Relaxed surfaces of Ag (Im-3m)

Miller indices refer to the conventional cell with roughly a = 3.2 Å. A slab's termination, or an adsorbate's site, needn't be the most stable one. Unless it was free, the lattice is the bulk crystal's, which may come from another functional.

A (211) slab (Ag12), relaxed in r2SCAN+rVV10 with the first 4 atoms held:
12
Lattice="2.8095 0 0 0 4.5879 0 0 0 28.9686" pbc="T T F"
Ag 0.937 0 12.498
Ag 1.873 2.294 13.822
Ag 0 0 15.147
Ag 0.937 2.294 16.471
Ag 0.352 0 7.446
Ag 1.718 2.294 8.338
Ag 1.851 0 9.929
Ag 0.25 2.294 11.075
Ag 1.623 0 17.894
Ag 0.022 2.294 19.039
Ag 0.155 0 20.631
Ag 1.521 2.294 21.523

A (110) slab (Ag7), relaxed in r2SCAN+rVV10:
7
Lattice="2.8095 0 0 -0.9365 2.6488 0 0 0 28.1638" pbc="T T F"
Ag 0 0 7.216
Ag 0.937 1.324 9.496
Ag 0 0 11.786
Ag 0.937 1.324 14.082
Ag 0 0 16.378
Ag 0.937 1.324 18.667
Ag 0 0 20.947

A (510) slab (Ag25), relaxed in r2SCAN+rVV10:
25
Lattice="3.2442 0 0 -1.6221 8.271 0 0 0 29.6695" pbc="T T F"
Ag 0 0.047 7.387
Ag 0 3.196 7.952
Ag 0 6.126 8.174
Ag 1.622 1.31 9.215
Ag 1.622 4.51 9.824
Ag 1.622 7.432 10.149
Ag 0 2.574 11.095
Ag 0 5.788 11.783
Ag 1.622 0.475 12.081
Ag 1.622 3.83 12.96
Ag 1.622 7.095 13.718
Ag 0 1.78 14.027
Ag 0 5.09 14.835
Ag 1.622 0.129 15.642
Ag 1.622 3.085 15.952
Ag 1.622 6.35 16.71
Ag 0 1.434 17.589
Ag 0 4.391 17.887
Ag 0 7.606 18.574
Ag 1.622 2.748 19.52
Ag 1.622 5.67 19.845
Ag 0 0.598 20.454
Ag 0 4.054 21.496
Ag 0 6.984 21.718
Ag 1.622 1.861 22.282

A (431) slab (Ag25), relaxed in r2SCAN+rVV10 with the first 11 atoms held:
25
Lattice="2.8095 0 0 0.9365 9.5505 0 0 0 29.6695" pbc="T T F"
Ag 2.81 1.102 11.654
Ag 1.873 8.081 12.29
Ag 2.81 5.51 12.926
Ag 0.937 2.939 13.562
Ag 1.873 0.367 14.199
Ag 0.937 7.347 14.835
Ag 1.873 4.775 15.471
Ag 2.81 2.204 16.107
Ag 1.873 9.183 16.743
Ag 2.81 6.612 17.38
Ag 0.937 4.041 18.016
Ag 1.012 9.416 7.424
Ag 2.032 6.837 7.87
Ag 3.07 4.342 8.505
Ag 1.504 1.89 8.913
Ag 2.559 8.826 9.796
Ag 0.875 6.292 10.39
Ag 1.828 3.692 11.014
Ag 1.918 1.451 18.655
Ag 0.998 8.402 19.279
Ag 2.124 5.867 19.874
Ag 2.242 3.253 20.756
Ag 0.676 0.8 21.165
Ag 2.651 7.856 21.8
Ag 0.861 5.277 22.246

A (321) slab (Ag36), relaxed in r2SCAN+rVV10 with the first 18 atoms held:
36
Lattice="2.8095 0 0 0.9365 14.0163 0 0 0 30.0066" pbc="T T F"
Ag 2.81 1.502 11.535
Ag 1.873 8.51 11.535
Ag 2.81 6.007 12.402
Ag 1.873 13.015 12.402
Ag 0.937 3.504 13.269
Ag 2.81 10.512 13.269
Ag 1.873 1.001 14.136
Ag 0.937 8.009 14.136
Ag 1.873 5.506 15.003
Ag 0.937 12.515 15.003
Ag 2.81 3.004 15.87
Ag 1.873 10.012 15.87
Ag 0.937 0.501 16.737
Ag 2.81 7.509 16.737
Ag 0.937 5.006 17.604
Ag 2.81 12.014 17.604
Ag 1.873 2.503 18.471
Ag 0.937 9.511 18.471
Ag 0.998 13.824 7.437
Ag 2.094 11.333 8.116
Ag 2.98 4.452 8.294
Ag 1.471 2 8.695
Ag 3.143 8.915 8.971
Ag 1.578 6.524 9.646
Ag 2.557 13.518 9.856
Ag 1.673 3.958 10.711
Ag 0.898 11.045 10.676
Ag 0.2 0.047 19.296
Ag 1.912 6.976 19.331
Ag 3.062 4.503 20.15
Ag 1.232 11.497 20.36
Ag 2.476 9.106 21.036
Ag 0.402 2.005 21.312
Ag 2.639 13.569 21.713
Ag 0.716 6.688 21.89
Ag 1.811 4.197 22.57

A (321) slab (Ag18), relaxed in r2SCAN+rVV10 with the first 8 atoms held:
18
Lattice="2.8095 0 0 -0.9365 7.0082 0 0 0 29.1396" pbc="T T F"
Ag 0 1.502 11.535
Ag 0 6.007 12.402
Ag 0.937 3.504 13.269
Ag 1.873 1.001 14.136
Ag 1.873 5.506 15.003
Ag 0 3.004 15.87
Ag 0.937 0.501 16.737
Ag 0.937 5.006 17.604
Ag -0.837 6.9 7.436
Ag 0.275 4.416 8.083
Ag 1.524 2.03 8.738
Ag 0.726 6.518 9.865
Ag 1.828 4.018 10.66
Ag 1.918 2.489 18.479
Ag -0.726 6.997 19.274
Ag -0.587 4.477 20.402
Ag 0.662 2.092 21.056
Ag 0.837 6.616 21.703

A (431) slab (Ag50), relaxed in r2SCAN+rVV10 with the first 24 atoms held:
50
Lattice="2.8095 0 0 -0.9365 19.101 0 0 0 30.3058" pbc="T T F"
Ag 0 1.102 11.654
Ag 0.937 10.653 11.654
Ag 1.873 8.081 12.29
Ag 0 17.632 12.29
Ag 0 5.51 12.926
Ag 0.937 15.06 12.926
Ag 0.937 2.939 13.562
Ag 1.873 12.489 13.562
Ag 1.873 0.367 14.199
Ag 0 9.918 14.199
Ag 0.937 7.347 14.835
Ag 1.873 16.897 14.835
Ag 1.873 4.775 15.471
Ag 0 14.326 15.471
Ag 0 2.204 16.107
Ag 0.937 11.754 16.107
Ag 1.873 9.183 16.743
Ag 0 18.734 16.743
Ag 0 6.612 17.38
Ag 0.937 16.162 17.38
Ag 0.937 4.041 18.016
Ag 1.873 13.591 18.016
Ag 1.873 1.469 18.652
Ag 0 11.02 18.652
Ag -0.833 18.926 7.426
Ag 0.224 16.362 7.87
Ag 1.974 6.844 8.067
Ag 0.292 4.312 8.486
Ag 1.144 13.826 8.531
Ag 1.544 1.869 8.9
Ag 2.161 11.316 9.148
Ag 0.586 8.864 9.551
Ag 0.704 18.364 9.8
Ag 0.724 6.252 10.448
Ag 1.827 15.824 10.374
Ag 1.824 3.683 11.004
Ag -0.011 13.255 11.035
Ag 0.947 8.418 19.27
Ag 1.922 17.99 19.302
Ag 1.919 5.848 19.932
Ag 0.212 15.421 19.857
Ag 0.232 3.309 20.506
Ag 0.351 12.809 20.755
Ag 1.585 10.356 21.158
Ag 0.329 0.702 21.406
Ag -0.208 7.846 21.774
Ag 0.644 17.36 21.82
Ag 1.772 14.828 22.239
Ag 0.712 5.31 22.436
Ag 1.77 2.746 22.879
